Relaxed structures from a DFT study of an N vacancy near the interface of pseudomorphic Al0.25Ga0.75N on GaN(0001)

They can include metastable forms and reference structures, such as a clean host or a free molecule. Learned potentials proposed many of the starting structures, and made any amorphous part.

A periodic cell (Al20Ga140N159, charge -2, net moment 1 μB), relaxed in r2SCAN:
319
Lattice="12.7344 0 0 0 11.0283 0 0 0 25.7721" pbc="T T T"
N 3.173 1.843 0.666
N 9.528 1.826 0.664
N 12.723 1.836 0.708
N 6.343 1.853 0.74
N 1.58 4.595 0.712
N 4.762 4.608 0.717
N 7.947 4.596 0.71
N 11.135 4.583 0.71
N 9.553 7.343 0.716
N 12.731 7.349 0.665
N 3.177 7.362 0.713
N 6.365 7.354 0.666
N 1.592 10.11 0.712
N 4.773 10.113 0.714
N 7.96 10.095 0.723
N 11.141 10.101 0.708
Ga 1.589 0.925 1.33
Ga 4.765 0.93 1.331
Ga 7.939 0.913 1.326
Ga 11.119 0.917 1.32
Ga 3.178 3.673 1.335
Ga 6.355 3.681 1.347
Ga 9.534 3.658 1.322
Ga 12.725 3.67 1.344
Ga 1.584 6.437 1.333
Ga 4.777 6.446 1.335
Ga 7.95 6.435 1.333
Ga 11.145 6.426 1.333
Ga 3.185 9.198 1.345
Ga 6.371 9.188 1.327
Ga 9.546 9.186 1.341
Ga 12.732 9.184 1.33
N 1.586 0.921 3.289
N 4.761 0.918 3.298
N 7.951 0.918 3.296
N 11.133 0.918 3.286
N 3.176 3.675 3.294
N 6.359 3.683 3.306
N 9.543 3.671 3.287
N 12.728 3.674 3.298
N 1.586 6.434 3.292
N 4.771 6.438 3.294
N 7.952 6.434 3.293
N 11.142 6.429 3.292
N 3.178 9.191 3.3
N 6.359 9.186 3.294
N 9.55 9.186 3.301
N 12.731 9.186 3.29
Ga 3.176 1.838 3.931
Ga 6.359 1.838 3.92
Ga 9.541 1.834 3.924
Ga 12.725 1.834 3.923
Ga 1.586 4.595 3.927
Ga 4.768 4.598 3.928
Ga 7.954 4.595 3.926
Ga 11.133 4.59 3.924
Ga 9.547 7.349 3.925
Ga 3.178 7.353 3.927
Ga 6.363 7.354 3.931
Ga 12.729 7.351 3.929
Ga 1.586 10.11 3.925
Ga 4.772 10.11 3.928
Ga 7.953 10.107 3.921
Ga 11.139 10.109 3.924
N 3.176 1.839 5.888
N 6.361 1.838 5.883
N 9.546 1.837 5.884
N 12.728 1.837 5.883
N 1.586 4.595 5.885
N 4.768 4.596 5.887
N 7.955 4.595 5.886
N 11.137 4.594 5.883
N 3.178 7.352 5.885
N 6.362 7.351 5.888
N 9.547 7.35 5.885
N 12.73 7.352 5.886
N 1.586 10.109 5.884
N 4.77 10.108 5.888
N 7.954 10.107 5.883
N 11.139 10.109 5.883
Ga 1.585 0.918 6.52
Ga 4.771 0.919 6.519
Ga 7.953 0.918 6.516
Ga 11.137 0.918 6.518
Ga 3.177 3.677 6.521
Ga 6.362 3.675 6.518
Ga 9.545 3.675 6.519
Ga 12.728 3.675 6.519
Ga 1.587 6.433 6.521
Ga 4.77 6.433 6.521
Ga 7.955 6.432 6.52
Ga 11.137 6.431 6.519
Ga 3.179 9.191 6.521
Ga 6.363 9.19 6.52
Ga 9.546 9.189 6.518
Ga 12.729 9.19 6.52
N 1.587 0.918 8.477
N 4.771 0.919 8.477
N 7.955 0.918 8.475
N 11.139 0.918 8.476
N 3.179 3.676 8.478
N 6.363 3.676 8.479
N 9.547 3.675 8.477
N 12.731 3.675 8.479
N 1.588 6.432 8.477
N 4.771 6.433 8.478
N 7.956 6.433 8.477
N 11.139 6.432 8.477
N 3.179 9.19 8.48
N 6.364 9.19 8.477
N 9.548 9.189 8.478
N 12.731 9.19 8.477
Ga 3.18 1.838 9.111
Ga 6.364 1.836 9.112
Ga 9.547 1.837 9.11
Ga 12.73 1.836 9.114
Ga 1.589 4.595 9.114
Ga 4.771 4.595 9.114
Ga 7.957 4.595 9.113
Ga 11.138 4.595 9.114
Ga 3.18 7.351 9.115
Ga 6.364 7.352 9.111
Ga 9.548 7.35 9.113
Ga 12.731 7.351 9.112
Ga 1.587 10.109 9.114
Ga 4.773 10.11 9.113
Ga 7.955 10.11 9.112
Ga 11.14 10.109 9.113
N 3.18 1.838 11.067
N 6.364 1.835 11.07
N 9.548 1.837 11.065
N 12.731 1.835 11.072
N 1.591 4.596 11.073
N 4.77 4.596 11.072
N 7.958 4.596 11.071
N 11.137 4.596 11.072
N 3.18 7.349 11.072
N 9.548 7.349 11.071
N 6.364 7.352 11.066
N 12.732 7.352 11.067
N 1.586 10.11 11.072
N 4.774 10.11 11.071
N 7.954 10.11 11.07
N 11.142 10.11 11.071
Ga 1.59 0.92 11.71
Ga 4.771 0.92 11.709
Ga 7.958 0.919 11.708
Ga 11.138 0.919 11.709
Ga 3.181 3.674 11.71
Ga 6.364 3.676 11.698
Ga 9.548 3.674 11.709
Ga 12.731 3.675 11.7
Ga 1.587 6.434 11.711
Ga 4.774 6.434 11.71
Ga 7.955 6.433 11.709
Ga 11.142 6.433 11.71
Ga 3.181 9.19 11.699
Ga 6.364 9.188 11.709
Ga 9.548 9.19 11.698
Ga 12.732 9.188 11.71
N -0.001 3.675 13.648
N 6.365 3.676 13.646
N 3.182 9.19 13.647
N 9.55 9.19 13.646
N 1.622 0.937 13.672
N 4.742 0.937 13.67
N 7.989 0.937 13.669
N 11.111 0.937 13.67
N 3.182 3.64 13.672
N 9.55 3.639 13.67
N 1.56 6.451 13.672
N 4.805 6.451 13.671
N 7.927 6.451 13.67
N 11.173 6.45 13.671
N 0 9.153 13.672
N 6.366 9.154 13.669
Ga -0.001 1.838 14.289
Al 3.182 1.838 14.276
Ga 6.366 1.838 14.286
Al 9.55 1.837 14.274
Ga 1.59 4.594 14.289
Ga 4.775 4.595 14.289
Ga 7.957 4.594 14.287
Ga 11.142 4.594 14.289
Al -0.001 7.352 14.276
Ga 3.183 7.353 14.289
Al 6.366 7.352 14.274
Ga 9.55 7.352 14.287
Ga 1.592 10.109 14.29
Ga 4.774 10.109 14.287
Ga 7.958 10.108 14.286
Ga 11.142 10.109 14.287
N 3.183 1.838 16.168
N 9.551 1.837 16.165
N 0 1.873 16.245
N 6.366 1.874 16.24
N 1.559 4.577 16.245
N 4.805 4.578 16.244
N 7.927 4.576 16.241
N 11.173 4.575 16.244
N 0 7.352 16.168
N 3.183 7.389 16.245
N 6.367 7.352 16.165
N 9.551 7.387 16.242
N 1.623 10.092 16.245
N 4.744 10.092 16.242
N 7.99 10.09 16.24
N 11.113 10.091 16.242
Ga 7.964 0.922 16.847
Al -0.001 3.675 16.848
Al 6.367 3.675 16.846
Ga 7.951 6.436 16.849
Al 3.185 9.192 16.848
Ga 6.367 9.183 16.85
Al 9.551 9.19 16.844
Ga 1.599 0.923 16.854
Ga 4.77 0.923 16.852
Ga 11.134 0.922 16.852
Ga 3.183 3.668 16.852
Ga 9.549 3.666 16.851
Ga 1.586 6.437 16.852
Ga 4.783 6.438 16.851
Ga 11.149 6.435 16.85
Ga 0 9.183 16.852
N 0 3.674 18.736
N 6.367 3.677 18.731
N 3.187 9.193 18.737
N 9.556 9.188 18.728
N 1.627 0.939 18.808
N 4.744 0.939 18.803
N 7.992 0.936 18.794
N 11.107 0.938 18.805
N 3.183 3.637 18.805
N 9.549 3.633 18.803
N 11.179 6.449 18.803
N 1.561 6.452 18.807
N 4.811 6.456 18.804
N 7.925 6.453 18.8
N 0.004 9.15 18.805
N 6.367 9.153 18.8
Al 3.189 1.838 19.418
Ga 6.375 1.842 19.423
Al 9.541 1.831 19.418
Ga 12.732 1.842 19.418
Ga 1.586 4.591 19.415
Ga 4.782 4.594 19.411
Ga 7.952 4.592 19.412
Ga 11.145 4.587 19.415
Al 0.001 7.351 19.413
Ga 3.187 7.362 19.416
Al 6.37 7.357 19.415
Ga 9.552 7.357 19.409
Ga 1.601 10.107 19.417
Ga 4.776 10.11 19.42
Ga 7.968 10.109 19.416
Ga 11.138 10.105 19.413
N 3.189 1.841 21.303
N 9.551 1.835 21.297
N 0.002 7.351 21.299
N 6.372 7.357 21.299
N 0.001 1.872 21.37
N 6.372 1.885 21.362
N 1.557 4.578 21.369
N 4.801 4.589 21.359
N 7.927 4.579 21.361
N 11.174 4.569 21.367
N 3.185 7.4 21.369
N 9.558 7.377 21.356
N 1.632 10.093 21.37
N 4.754 10.098 21.372
N 8.005 10.077 21.351
N 11.119 10.088 21.362
Ga 1.605 0.927 21.979
Ga 4.792 0.937 21.991
Ga 11.125 0.921 21.98
Ga 3.187 3.674 21.976
Al 6.363 3.686 21.975
Ga 9.542 3.656 21.977
Al 12.732 3.672 21.975
Ga 1.589 6.441 21.976
Ga 4.788 6.448 21.979
Ga 7.956 6.437 21.976
Ga 11.151 6.428 21.977
Ga 0.005 9.184 21.978
Al 3.197 9.202 21.98
Ga 6.389 9.195 21.985
Al 9.561 9.178 21.971
Ga 7.978 0.915 22.121
N 6.319 3.779 23.848
N 9.623 9.102 23.846
N 11.079 0.94 23.929
N 1.636 0.95 23.932
N 4.792 0.976 23.941
N 9.532 3.606 23.926
N 0.001 3.667 23.863
N 3.178 3.651 23.93
N 11.197 6.416 23.93
N 1.566 6.46 23.93
N 4.81 6.502 23.931
N 7.932 6.455 23.929
N 0.02 9.151 23.931
N 3.207 9.219 23.869
N 6.422 9.19 23.936
Al 3.212 1.85 24.54
Al 9.406 1.76 24.524
Ga 12.717 1.836 24.527
Ga 6.522 1.915 24.499
Ga 1.581 4.594 24.531
Ga 4.759 4.637 24.535
Ga 7.941 4.586 24.523
Ga 11.135 4.557 24.528
Al 0.002 7.348 24.537
Ga 9.569 7.321 24.534
Ga 3.188 7.386 24.532
Al 6.39 7.385 24.538
Ga 1.61 10.117 24.53
Ga 4.82 10.142 24.53
Ga 11.136 10.101 24.522
Ga 8.098 10.203 24.48

A periodic cell (Al20Ga140N159, charge -2, net moment 1 μB), relaxed in r2SCAN:
319
Lattice="12.7344 0 0 0 11.0283 0 0 0 25.7721" pbc="T T T"
N 9.507 1.813 0.626
N 3.164 1.836 0.668
N 12.713 1.831 0.704
N 1.575 4.589 0.711
N 4.757 4.6 0.718
N 7.94 4.59 0.709
N 11.127 4.576 0.705
N 6.357 7.345 0.669
N 9.547 7.337 0.716
N 12.724 7.344 0.665
N 3.171 7.355 0.714
N 1.583 10.105 0.711
N 4.764 10.106 0.72
N 11.131 10.096 0.706
N 6.328 1.849 0.768
N 7.95 10.074 0.766
Ga 1.578 0.919 1.33
Ga 4.749 0.92 1.346
Ga 7.93 0.904 1.329
Ga 11.102 0.914 1.308
Ga 9.526 3.643 1.309
Ga 3.171 3.667 1.336
Ga 12.718 3.665 1.341
Ga 1.577 6.432 1.333
Ga 4.77 6.437 1.337
Ga 7.945 6.428 1.334
Ga 11.138 6.418 1.331
Ga 3.175 9.191 1.347
Ga 6.355 9.174 1.345
Ga 12.723 9.18 1.33
Ga 6.348 3.679 1.356
Ga 9.544 9.174 1.354
N 1.579 0.916 3.289
N 4.753 0.912 3.307
N 7.946 0.914 3.3
N 11.124 0.915 3.277
N 3.171 3.67 3.294
N 6.354 3.68 3.312
N 9.538 3.663 3.278
N 12.723 3.669 3.295
N 1.58 6.429 3.291
N 4.765 6.432 3.295
N 7.948 6.429 3.294
N 11.136 6.424 3.29
N 3.171 9.186 3.301
N 6.349 9.179 3.307
N 9.547 9.179 3.31
N 12.725 9.182 3.289
Ga 3.167 1.834 3.935
Ga 6.353 1.833 3.923
Ga 9.536 1.83 3.926
Ga 12.716 1.829 3.92
Ga 1.58 4.59 3.926
Ga 4.761 4.594 3.932
Ga 7.952 4.59 3.926
Ga 11.127 4.584 3.92
Ga 3.172 7.348 3.929
Ga 6.357 7.345 3.937
Ga 9.543 7.342 3.929
Ga 12.723 7.346 3.929
Ga 1.579 10.106 3.926
Ga 4.763 10.104 3.937
Ga 7.948 10.102 3.923
Ga 11.134 10.107 3.924
N 3.172 1.836 5.891
N 6.357 1.835 5.886
N 9.543 1.834 5.885
N 12.724 1.834 5.88
N 1.582 4.592 5.884
N 4.764 4.593 5.889
N 7.953 4.591 5.886
N 11.133 4.59 5.88
N 3.175 7.349 5.887
N 6.359 7.346 5.892
N 9.544 7.346 5.887
N 12.726 7.349 5.885
N 1.583 10.106 5.885
N 4.766 10.105 5.893
N 7.951 10.104 5.885
N 11.136 10.107 5.884
Ga 1.58 0.916 6.521
Ga 4.766 0.917 6.521
Ga 7.949 0.915 6.517
Ga 11.134 0.916 6.52
Ga 3.173 3.674 6.523
Ga 6.359 3.673 6.519
Ga 9.543 3.672 6.52
Ga 12.725 3.672 6.518
Ga 1.583 6.43 6.521
Ga 4.766 6.43 6.524
Ga 7.953 6.428 6.523
Ga 11.135 6.427 6.519
Ga 3.174 9.187 6.524
Ga 6.36 9.187 6.521
Ga 9.544 9.187 6.518
Ga 12.726 9.188 6.52
N 1.586 0.917 8.477
N 4.77 0.918 8.479
N 7.954 0.917 8.476
N 11.138 0.917 8.477
N 3.178 3.675 8.479
N 6.362 3.675 8.479
N 9.547 3.674 8.477
N 12.73 3.674 8.478
N 1.588 6.431 8.477
N 4.77 6.432 8.48
N 7.955 6.431 8.479
N 11.139 6.43 8.476
N 3.178 9.188 8.482
N 6.363 9.189 8.479
N 9.547 9.188 8.478
N 12.73 9.188 8.477
Ga 3.179 1.837 9.112
Ga 6.363 1.835 9.113
Ga 9.546 1.836 9.11
Ga 12.73 1.835 9.114
Ga 1.588 4.594 9.114
Ga 4.77 4.594 9.115
Ga 7.956 4.594 9.114
Ga 11.137 4.594 9.113
Ga 3.179 7.349 9.116
Ga 9.547 7.349 9.113
Ga 6.363 7.351 9.113
Ga 12.73 7.35 9.111
Ga 1.586 10.108 9.115
Ga 4.772 10.109 9.114
Ga 7.954 10.108 9.112
Ga 11.14 10.108 9.113
N -0.001 1.836 11.072
N 3.182 1.839 11.067
N 6.365 1.836 11.071
N 9.55 1.838 11.066
N 1.593 4.597 11.072
N 4.771 4.597 11.072
N 7.96 4.597 11.072
N 11.139 4.597 11.071
N 9.55 7.35 11.071
N -0.001 7.353 11.066
N 3.182 7.35 11.074
N 6.365 7.353 11.067
N 1.588 10.111 11.072
N 4.776 10.111 11.072
N 7.955 10.111 11.071
N 11.144 10.111 11.071
Ga 1.593 0.921 11.71
Ga 4.773 0.92 11.71
Ga 7.959 0.92 11.708
Ga 11.14 0.92 11.708
Ga -0.001 3.677 11.698
Ga 3.183 3.675 11.711
Ga 6.365 3.677 11.698
Ga 9.55 3.675 11.708
Ga 1.589 6.435 11.711
Ga 4.776 6.435 11.711
Ga 7.956 6.435 11.709
Ga 11.143 6.435 11.709
Ga -0.001 9.189 11.71
Ga 3.183 9.191 11.7
Ga 6.366 9.189 11.709
Ga 9.55 9.191 11.697
N 0.004 3.679 13.646
N 6.369 3.679 13.645
N 3.187 9.192 13.649
N 9.553 9.192 13.644
N 1.628 0.939 13.671
N 4.747 0.939 13.67
N 7.993 0.94 13.668
N 11.115 0.939 13.669
N 3.187 3.642 13.672
N 9.554 3.643 13.669
N 1.564 6.453 13.673
N 4.809 6.454 13.672
N 7.93 6.455 13.67
N 11.177 6.455 13.67
N 0.004 9.156 13.671
N 6.369 9.157 13.67
Ga 0.005 1.841 14.285
Al 3.188 1.84 14.276
Ga 6.37 1.841 14.286
Al 9.554 1.841 14.271
Ga 1.595 4.597 14.289
Ga 4.779 4.598 14.289
Ga 7.96 4.598 14.284
Ga 11.147 4.598 14.284
Al 0.004 7.355 14.275
Ga 3.187 7.356 14.29
Al 6.37 7.356 14.276
Ga 9.553 7.355 14.287
Ga 1.596 10.112 14.289
Ga 4.778 10.112 14.289
Ga 7.962 10.111 14.285
Ga 11.145 10.11 14.284
N 3.192 1.842 16.169
N 9.558 1.843 16.161
N 0.01 1.879 16.239
N 6.372 1.879 16.239
N 1.567 4.582 16.245
N 4.812 4.582 16.245
N 7.93 4.583 16.238
N 11.182 4.583 16.238
N 0.007 7.356 16.168
N 3.189 7.393 16.247
N 6.372 7.358 16.168
N 9.556 7.392 16.242
N 1.63 10.096 16.245
N 4.75 10.096 16.244
N 7.996 10.095 16.239
N 11.118 10.092 16.238
Ga 7.971 0.927 16.843
Ga 11.146 0.924 16.838
Al 0.006 3.68 16.844
Al 6.373 3.679 16.846
Ga 9.556 3.678 16.838
Ga 11.154 6.442 16.849
Al 3.192 9.196 16.849
Al 9.556 9.195 16.845
Ga 1.607 0.928 16.852
Ga 4.778 0.927 16.854
Ga 3.19 3.672 16.853
Ga 1.592 6.441 16.852
Ga 4.789 6.442 16.854
Ga 7.957 6.442 16.85
Ga 0.007 9.187 16.85
Ga 6.374 9.189 16.854
N 0.008 3.681 18.733
N 6.375 3.68 18.733
N 3.195 9.197 18.738
N 9.558 9.198 18.731
N 1.639 0.944 18.806
N 4.756 0.944 18.806
N 8.005 0.947 18.788
N 11.128 0.938 18.784
N 3.192 3.642 18.806
N 9.558 3.654 18.784
N 1.567 6.457 18.807
N 4.819 6.46 18.808
N 7.931 6.461 18.803
N 11.184 6.46 18.802
N 0.011 9.156 18.804
N 6.378 9.162 18.806
Ga 0.009 1.848 19.411
Al 3.2 1.842 19.418
Ga 6.39 1.847 19.427
Al 9.568 1.849 19.377
Ga 1.594 4.595 19.414
Ga 4.793 4.597 19.416
Ga 7.96 4.598 19.41
Ga 11.153 4.597 19.41
Al 0.007 7.357 19.413
Ga 3.193 7.366 19.417
Al 6.377 7.365 19.418
Ga 9.556 7.368 19.413
Ga 1.608 10.111 19.416
Ga 4.783 10.114 19.422
Ga 7.976 10.126 19.426
Ga 11.144 10.111 19.409
N 9.617 1.875 21.231
N 3.203 1.843 21.303
N 0.008 7.358 21.298
N 6.377 7.367 21.303
N 0.021 1.879 21.364
N 6.393 1.881 21.369
N 1.566 4.581 21.369
N 4.815 4.587 21.366
N 7.932 4.584 21.361
N 11.187 4.587 21.362
N 3.191 7.399 21.371
N 9.558 7.394 21.363
N 1.636 10.095 21.369
N 4.756 10.1 21.374
N 8.008 10.112 21.369
N 11.12 10.093 21.36
Ga 1.615 0.93 21.977
Ga 4.804 0.936 21.989
Ga 11.141 0.931 21.963
Al 0.005 3.678 21.97
Ga 3.194 3.674 21.977
Al 6.376 3.677 21.983
Ga 9.557 3.667 21.963
Ga 1.592 6.443 21.975
Ga 4.794 6.448 21.98
Ga 7.959 6.441 21.977
Ga 11.153 6.441 21.976
Ga 0.006 9.189 21.976
Al 3.199 9.201 21.98
Ga 6.396 9.208 21.989
Al 9.555 9.198 21.982
Ga 8.054 0.974 22.095
N 1.629 0.945 23.931
N 11.085 0.933 23.915
N 4.768 0.958 23.94
N 3.177 3.644 23.931
N 9.529 3.608 23.915
N 6.332 3.722 23.863
N 12.73 3.669 23.86
N 7.924 6.449 23.93
N 11.183 6.427 23.93
N 1.559 6.456 23.93
N 4.81 6.481 23.933
N 0.007 9.148 23.929
N 9.579 9.138 23.862
N 3.196 9.206 23.87
N 6.402 9.178 23.941
Al 9.404 1.747 24.462
Al 3.198 1.843 24.541
Ga 6.478 1.842 24.545
Ga 12.712 1.835 24.523
Ga 1.579 4.591 24.529
Ga 4.768 4.612 24.536
Ga 7.939 4.579 24.523
Ga 11.127 4.56 24.523
Ga 9.554 7.337 24.534
Al 12.73 7.346 24.538
Ga 3.185 7.372 24.532
Al 6.381 7.374 24.541
Ga 1.6 10.111 24.529
Ga 4.801 10.127 24.536
Ga 11.124 10.101 24.521
Ga 8.026 10.211 24.544

A periodic cell (Al20Ga140N159, charge -1), relaxed in r2SCAN:
319
Lattice="12.7344 0 0 0 11.0283 0 0 0 25.7721" pbc="T T T"
N 6.43 1.806 0.581
N 0.025 1.823 0.722
N 3.208 1.831 0.659
N 9.588 1.828 0.726
N 1.602 4.583 0.715
N 4.79 4.581 0.706
N 7.975 4.58 0.709
N 11.16 4.572 0.721
N 0.016 7.335 0.673
N 3.199 7.345 0.718
N 6.382 7.335 0.673
N 9.574 7.323 0.73
N 1.615 10.098 0.715
N 4.797 10.095 0.709
N 11.167 10.085 0.73
N 7.988 10.046 0.818
Ga 1.627 0.91 1.333
Ga 4.825 0.92 1.275
Ga 7.987 0.885 1.32
Ga 6.389 3.631 1.29
Ga 3.2 3.66 1.327
Ga 9.564 3.657 1.343
Ga 1.604 6.425 1.336
Ga 4.8 6.422 1.329
Ga 7.966 6.418 1.336
Ga 11.166 6.412 1.339
Ga 0.025 9.168 1.339
Ga 3.209 9.186 1.343
Ga 6.385 9.162 1.343
Ga 11.168 0.897 1.356
Ga 0.015 3.658 1.351
Ga 9.582 9.154 1.379
N 1.613 0.908 3.294
N 4.799 0.915 3.258
N 7.973 0.91 3.296
N 11.162 0.903 3.313
N 0.015 3.663 3.307
N 3.195 3.663 3.288
N 6.379 3.654 3.267
N 9.564 3.666 3.305
N 1.605 6.423 3.296
N 4.79 6.42 3.292
N 7.968 6.42 3.299
N 11.162 6.418 3.301
N 0.02 9.174 3.3
N 3.199 9.181 3.3
N 6.371 9.17 3.312
N 9.579 9.168 3.333
Ga 0.02 1.825 3.933
Ga 3.209 1.825 3.914
Ga 6.383 1.825 3.919
Ga 9.563 1.825 3.927
Ga 1.608 4.584 3.926
Ga 4.793 4.579 3.91
Ga 7.965 4.578 3.917
Ga 11.155 4.582 3.934
Ga 0.015 7.339 3.935
Ga 3.2 7.342 3.924
Ga 6.378 7.339 3.934
Ga 9.565 7.33 3.937
Ga 1.609 10.098 3.928
Ga 4.791 10.108 3.918
Ga 7.971 10.095 3.916
Ga 11.165 10.093 3.942
N 0.012 1.83 5.891
N 3.196 1.83 5.878
N 6.375 1.831 5.882
N 9.561 1.829 5.889
N 1.602 4.588 5.886
N 4.786 4.586 5.875
N 7.964 4.585 5.882
N 11.152 4.586 5.893
N 0.009 7.344 5.893
N 3.193 7.345 5.885
N 6.375 7.342 5.893
N 9.559 7.338 5.896
N 1.602 10.102 5.888
N 4.783 10.107 5.882
N 7.968 10.101 5.884
N 11.156 10.1 5.899
Ga 1.604 0.912 6.518
Ga 4.785 0.913 6.518
Ga 7.967 0.91 6.514
Ga 11.152 0.912 6.522
Ga 0.01 3.669 6.522
Ga 3.195 3.668 6.513
Ga 6.374 3.667 6.517
Ga 9.556 3.668 6.517
Ga 1.602 6.426 6.52
Ga 4.783 6.423 6.516
Ga 7.965 6.421 6.521
Ga 11.152 6.424 6.525
Ga 0.011 9.182 6.525
Ga 3.194 9.184 6.517
Ga 6.375 9.185 6.513
Ga 9.557 9.181 6.519
N 1.596 0.916 8.476
N 4.778 0.917 8.476
N 7.961 0.916 8.475
N 11.146 0.916 8.479
N 0.003 3.673 8.481
N 3.187 3.673 8.472
N 6.369 3.673 8.478
N 9.553 3.674 8.476
N 1.595 6.43 8.477
N 4.777 6.428 8.475
N 7.962 6.428 8.478
N 11.146 6.43 8.482
N 0.004 9.187 8.482
N 3.187 9.187 8.478
N 6.369 9.188 8.473
N 9.553 9.187 8.48
Ga 0.003 1.834 9.113
Ga 3.186 1.836 9.11
Ga 6.37 1.834 9.111
Ga 9.552 1.835 9.11
Ga 1.596 4.593 9.112
Ga 4.776 4.593 9.111
Ga 7.962 4.593 9.113
Ga 11.143 4.592 9.114
Ga 0.003 7.349 9.114
Ga 3.186 7.348 9.112
Ga 6.369 7.35 9.107
Ga 9.553 7.348 9.114
Ga 1.594 10.107 9.114
Ga 4.779 10.107 9.111
Ga 7.96 10.107 9.111
Ga 11.146 10.107 9.113
N 3.179 1.84 11.063
N 6.363 1.837 11.068
N 9.547 1.84 11.064
N 12.73 1.837 11.07
N 1.59 4.598 11.069
N 4.769 4.599 11.068
N 7.958 4.599 11.07
N 11.136 4.598 11.071
N 3.179 7.351 11.069
N 6.364 7.354 11.062
N 9.548 7.352 11.071
N 12.73 7.354 11.068
N 1.585 10.112 11.07
N 4.774 10.112 11.068
N 7.954 10.112 11.068
N 11.141 10.112 11.071
Ga 1.588 0.922 11.709
Ga 4.769 0.922 11.707
Ga 7.956 0.922 11.708
Ga 11.136 0.922 11.71
Ga 3.178 3.677 11.707
Ga 6.363 3.679 11.697
Ga 9.547 3.676 11.709
Ga 12.729 3.678 11.699
Ga 1.586 6.436 11.71
Ga 4.773 6.438 11.707
Ga 7.953 6.437 11.709
Ga 11.139 6.436 11.712
Ga 3.179 9.192 11.697
Ga 6.364 9.191 11.707
Ga 9.547 9.193 11.7
Ga 12.729 9.191 11.712
N 6.357 3.685 13.643
N 12.722 3.682 13.646
N 3.172 9.197 13.643
N 9.541 9.197 13.646
N 1.609 0.943 13.667
N 4.732 0.943 13.666
N 7.98 0.944 13.666
N 11.1 0.942 13.669
N 3.171 3.648 13.664
N 9.541 3.646 13.666
N 1.55 6.458 13.669
N 4.797 6.461 13.665
N 7.919 6.46 13.668
N 11.163 6.457 13.671
N 6.359 9.161 13.664
N 12.723 9.161 13.671
Al 3.169 1.846 14.269
Ga 6.356 1.846 14.284
Al 9.539 1.845 14.275
Ga 12.72 1.845 14.291
Ga 1.579 4.602 14.289
Ga 4.763 4.606 14.282
Ga 7.951 4.604 14.285
Ga 11.131 4.601 14.292
Ga 3.173 7.36 14.288
Al 6.358 7.362 14.276
Ga 9.541 7.362 14.294
Al 12.723 7.359 14.278
Ga 1.581 10.116 14.288
Ga 4.766 10.113 14.284
Ga 7.949 10.116 14.288
Ga 11.13 10.116 14.295
N 9.533 1.849 16.165
N 3.159 1.851 16.157
N 6.347 1.888 16.235
N 12.712 1.884 16.245
N 1.541 4.588 16.241
N 4.786 4.596 16.232
N 7.918 4.592 16.236
N 11.155 4.587 16.246
N 3.167 7.399 16.241
N 6.355 7.368 16.167
N 9.537 7.403 16.249
N 12.718 7.362 16.17
N 1.607 10.101 16.241
N 4.731 10.096 16.235
N 7.976 10.104 16.239
N 11.094 10.103 16.25
Ga 1.577 0.933 16.849
Ga 4.743 0.929 16.833
Ga 3.167 3.682 16.845
Al 6.35 3.699 16.828
Al 3.169 9.202 16.846
Ga 7.947 0.935 16.85
Ga 11.112 0.935 16.864
Ga 9.533 3.675 16.86
Al 12.714 3.687 16.851
Ga 1.57 6.448 16.853
Ga 11.132 6.446 16.859
Ga 4.769 6.455 16.852
Ga 7.938 6.45 16.856
Ga 6.358 9.199 16.86
Al 9.53 9.206 16.861
Ga 12.718 9.193 16.856
N 6.345 3.72 18.704
N 12.709 3.689 18.739
N 3.166 9.205 18.733
N 4.698 0.943 18.772
N 1.593 0.95 18.8
N 7.956 0.962 18.795
N 11.072 0.953 18.819
N 9.527 3.641 18.814
N 3.163 3.656 18.795
N 1.541 6.465 18.806
N 4.796 6.482 18.803
N 7.909 6.471 18.807
N 11.155 6.461 18.812
N 6.362 9.178 18.814
N 9.522 9.214 18.752
N 12.715 9.162 18.809
Al 9.502 1.841 19.447
Al 3.154 1.853 19.4
Ga 6.316 1.879 19.357
Ga 12.704 1.855 19.419
Ga 1.564 4.604 19.415
Ga 4.76 4.619 19.404
Ga 7.934 4.608 19.414
Ga 11.12 4.598 19.429
Ga 3.167 7.377 19.417
Al 6.357 7.381 19.426
Ga 9.531 7.378 19.423
Al 12.715 7.361 19.419
Ga 1.581 10.118 19.417
Ga 4.757 10.121 19.415
Ga 11.117 10.117 19.426
Ga 7.945 10.153 19.463
N 9.482 1.823 21.342
N 3.132 1.86 21.282
N 6.239 1.962 21.255
N 6.367 7.391 21.314
N 12.717 7.354 21.305
N 12.699 1.882 21.369
N 1.532 4.588 21.368
N 4.769 4.63 21.353
N 7.912 4.592 21.365
N 11.143 4.572 21.384
N 3.166 7.412 21.369
N 9.537 7.407 21.369
N 1.614 10.1 21.371
N 4.739 10.104 21.365
N 11.103 10.095 21.373
N 7.984 10.172 21.425
Ga 4.726 0.947 21.941
Al 6.324 3.722 21.942
Ga 1.57 0.934 21.976
Ga 11.098 0.924 21.985
Ga 9.516 3.646 22.006
Ga 3.166 3.687 21.966
Al 12.712 3.678 21.981
Ga 1.576 6.447 21.978
Ga 11.129 6.437 21.987
Ga 4.776 6.478 21.982
Ga 7.945 6.45 21.985
Al 3.183 9.21 21.979
Ga 6.389 9.232 22.026
Al 9.538 9.211 22.003
Ga 12.725 9.186 21.984
Ga 7.787 1.051 22.118
N 6.334 3.742 23.83
N 1.642 0.938 23.929
N 4.715 0.942 23.895
N 11.169 0.906 23.931
N 3.182 3.65 23.922
N 0.004 3.661 23.871
N 7.941 6.436 23.939
N 11.192 6.393 23.941
N 1.573 6.45 23.933
N 4.831 6.5 23.935
N 0.037 9.127 23.937
N 9.636 9.101 23.87
N 3.214 9.2 23.869
N 9.522 3.518 23.964
N 6.471 9.224 23.972
Ga 6.451 1.817 24.278
Ga 0.024 1.831 24.537
Al 3.198 1.847 24.53
Ga 11.127 4.529 24.539
Ga 1.587 4.591 24.531
Ga 4.777 4.624 24.523
Ga 7.95 4.562 24.524
Al 0.007 7.327 24.543
Ga 9.572 7.318 24.544
Ga 3.198 7.372 24.534
Al 6.413 7.401 24.545
Ga 1.623 10.104 24.53
Ga 4.83 10.121 24.521
Ga 11.167 10.075 24.539
Al 9.559 1.644 24.609
Ga 8.215 10.294 24.615
